Relaxed surfaces of BaNaSnSbO6 (F-43m)

Miller indices refer to the conventional cell with roughly a = 8.1 Å. A slab's termination, or an adsorbate's site, needn't be the most stable one. Unless it was free, the lattice is the bulk crystal's, which may come from another functional.

A (100) slab (3 Ba, 3 Na, 18 O, 3 Sb and 3 Sn atoms), relaxed in r2SCAN with the first 10 atoms held:
30
Lattice="5.6987 0 0 0 5.6987 0 0 0 25.9102" pbc="T T F"
Sb 2.849 0 11.93
O 1.45 1.399 11.93
O 4.248 1.399 11.93
Sn 0 2.849 11.93
O 1.45 4.3 11.93
O 4.248 4.3 11.93
Na 0 0 13.944
O 2.849 0 13.908
Ba 2.849 2.849 13.944
O 0 2.849 13.981
O 1.386 1.438 7.802
O 4.313 1.438 7.802
O 1.386 4.26 7.802
O 4.313 4.26 7.802
Sn 2.849 0 7.909
Sb 0 2.849 7.928
Ba 0 0 9.904
O 2.849 0 9.927
O 0 2.849 9.864
Na 2.849 2.849 9.974
O 1.395 1.447 15.928
O 4.303 1.447 15.928
O 1.395 4.252 15.928
O 4.303 4.252 15.928
Sn 2.849 0 15.999
Sb 0 2.849 15.992
Na 2.849 2.849 17.596
O 0 2.849 17.927
Ba 0 0 18.006
O 2.849 0 17.995

A (110) slab (4 Ba, 4 Na, 24 O, 4 Sb and 4 Sn atoms), relaxed in r2SCAN with the first 16 atoms held:
40
Lattice="5.6987 0 0 0 8.0592 0 0 0 27.2486" pbc="T T F"
O 0 0.036 12.2
Na 2.849 0 12.2
Sb 0 2.015 12.2
O 0 3.993 12.2
Ba 2.849 4.03 12.2
Sn 0 6.044 12.2
O 1.399 2.015 13.599
O 4.3 2.015 13.599
O 1.45 6.044 13.65
O 4.248 6.044 13.65
Ba 0 0 15.049
Sn 2.849 2.015 15.049
Na 0 4.03 15.049
O 2.849 4.066 15.049
Sb 2.849 6.044 15.049
O 2.849 8.023 15.049
O 1.285 2.077 8.09
O 4.465 5.903 8.228
Na 0.204 4.068 8.816
Ba 0.031 0.047 9.051
O 2.863 7.997 9.159
Sn 2.685 2.052 9.402
O 2.692 4.115 9.463
Sb 3.05 6.041 9.458
O 4.409 2.036 10.547
O 1.297 6.125 10.47
O 1.54 1.877 11.022
O 4.045 6.203 11.076
O 4.503 2.173 16.173
O 1.309 5.906 16.227
O 4.139 6.065 16.702
O 1.552 2.096 16.779
O 0.157 0.086 17.785
Sb 5.498 2.011 17.791
Sn 0.164 6.082 17.846
O 5.685 3.968 18.09
Ba 2.819 4.077 18.197
Na 2.646 0.039 18.432
O 4.083 1.874 19.02
O 1.564 6.107 19.159

A (210) slab (6 Ba, 6 Na, 36 O, 6 Sb and 6 Sn atoms), relaxed in r2SCAN with the first 20 atoms held:
60
Lattice="8.0592 0 0 -4.0296 9.0104 0 0 0 25.7601" pbc="T T F"
Ba 0 0 11.52
Na 4.03 0 11.52
O -2.015 4.538 11.537
O 2.015 4.473 11.504
O 2.015 1.818 12.389
Sb -2.015 6.307 12.421
O -0.036 6.307 12.421
Sn 2.015 6.307 12.421
O 4.066 6.307 12.421
O 6.044 1.786 12.454
Na 0 3.604 13.322
Ba 4.03 3.604 13.322
O -2.015 8.077 13.306
O 2.015 8.142 13.339
O -0.036 0.901 14.223
Sn 2.015 0.901 14.223
O 4.066 0.901 14.223
Sb 6.044 0.901 14.223
O -2.015 5.422 14.191
O 2.015 5.39 14.256
O -1.988 6.448 7.839
O 1.996 6.464 7.906
Ba 4.041 2.027 7.98
Na -0.012 1.768 8.453
Na 4.055 5.495 8.521
O 0.056 8.426 8.554
O 3.97 8.285 8.726
O 2.069 3.502 8.834
O 5.98 3.509 8.772
Sn -2.009 8.048 8.883
Sb 1.998 8.043 8.898
Ba -0.046 5.263 9.272
O 6.093 0.916 9.413
O 1.949 0.938 9.503
O 3.986 2.432 10.635
O 0.036 2.652 10.603
Sb 2.027 2.732 10.615
Sn 6.019 2.745 10.617
O -1.907 7.308 10.732
O 1.854 7.404 10.699
O 6.138 2.714 14.986
O 1.895 2.773 14.991
Na 4.034 6.908 15.006
Ba -0.005 7.187 15.084
O 3.995 4.438 15.816
Sb 2.035 4.484 16.042
O 0.037 4.62 16.022
O 6.001 0.158 16.056
Sn 6.016 4.518 16.087
O 2.076 0.171 16.239
O 2.203 6.327 16.714
O -2.16 6.465 16.764
Na 4.006 2.134 17.015
Ba -0.008 1.977 17.098
O 5.945 3.315 17.64
O 2.083 3.423 17.622
Sn 2.047 7.997 17.679
Sb -1.993 8.042 17.846
O 0.12 8.166 18.068
O 3.836 8.489 18.286

A (311) slab (10 Ba, 10 Na, 60 O, 10 Sb and 10 Sn atoms), relaxed in r2SCAN with the first 38 atoms held:
100
Lattice="9.8704 0 0 3.2901 10.9122 0 0 0 27.9497" pbc="T T F"
O 7.418 0.74 12.12
O 9.063 6.196 12.12
O 2.482 0.713 12.163
O 3.32 3.49 12.163
Na 8.225 3.472 12.152
O 4.127 6.169 12.163
O 4.965 8.946 12.163
Na 9.87 8.928 12.152
Sb 4.935 4.464 12.76
Sb 6.58 9.92 12.76
Ba 0 0 13.367
O 10.678 2.733 13.4
O 5.743 2.759 13.356
O 6.551 5.438 13.356
Ba 1.645 5.456 13.367
O 7.388 8.215 13.356
O 12.323 8.189 13.4
O 8.196 10.894 13.356
Sn 6.58 0.992 13.975
Sn 8.225 6.448 13.975
O 4.127 4.708 14.55
O 5.773 10.164 14.55
Na 3.29 1.984 14.582
O 8.255 2.002 14.593
O 9.063 4.681 14.593
Na 4.935 7.44 14.582
O 9.9 7.458 14.593
O 10.708 10.137 14.593
Sb 9.87 2.976 15.19
Sb 11.516 8.432 15.19
O 5.743 1.244 15.83
O 0.808 1.271 15.786
O 1.616 3.95 15.786
Ba 6.58 3.968 15.797
O 2.453 6.727 15.786
O 7.388 6.701 15.83
O 3.261 9.406 15.786
Ba 8.225 9.424 15.797
Sb 5.138 7.376 7.956
O 5.545 2.827 8.165
Ba 10.071 2.916 8.508
O 6.903 7.912 8.479
Ba 11.573 8.514 8.528
O 7.096 10.809 8.512
O 10.857 5.616 8.619
O 9.212 0.175 8.659
O 5.337 5.605 8.678
Sn 6.601 4.043 9.196
Sn 8.157 9.366 9.205
O 8.222 5.135 9.504
O 9.884 10.491 9.529
O 4.139 7.972 9.57
O 2.335 2.388 9.713
Na 4.951 10.766 9.67
O 7.684 2.351 9.809
Na 3.126 4.844 9.775
O 9.335 7.813 9.78
Sb 8.224 0.491 10.302
Sb 9.918 5.943 10.266
Ba 4.76 1.535 10.487
O 11.618 6.779 10.925
O 9.887 1.33 10.997
O 5.784 4.197 11.018
O 10.412 4.179 11.006
Ba 6.595 6.924 11.029
O 12.085 9.577 10.969
O 7.433 9.575 11.051
Sn 3.293 7.953 11.543
Sn 1.624 2.489 11.559
Na 10.11 6.044 16.252
Sn 3.317 4.988 16.386
Sn 4.954 10.43 16.383
O 3.353 0.654 16.905
O 4.84 6.173 16.94
O 5.907 8.705 16.921
O 9.117 2.976 17.037
O 10.661 8.463 16.976
O 4.263 3.334 17.065
Na 8.381 0.486 17.422
Sb 5.003 1.5 17.688
Sb 6.507 7 17.705
O 9.294 5.512 18.066
O 8.84 10.608 18.195
O 4.296 10.672 18.245
O 6.812 2.349 18.322
Ba 1.727 2.197 18.363
O 6.742 5.122 18.406
O 8.111 8.016 18.442
Ba 3.338 8.258 18.536
Sn 8.186 3.803 18.575
O 2.43 5.065 18.575
Sn 9.831 8.937 18.763
Na 6.567 9.836 19.042
Na 4.753 4.244 19.221
O 4.101 1.901 19.322
O 5.605 7.483 19.331
Sb 10.619 5.496 19.368
O 11.362 9.852 19.441
O 9.729 3.86 20.024
O 10.743 7.25 19.998
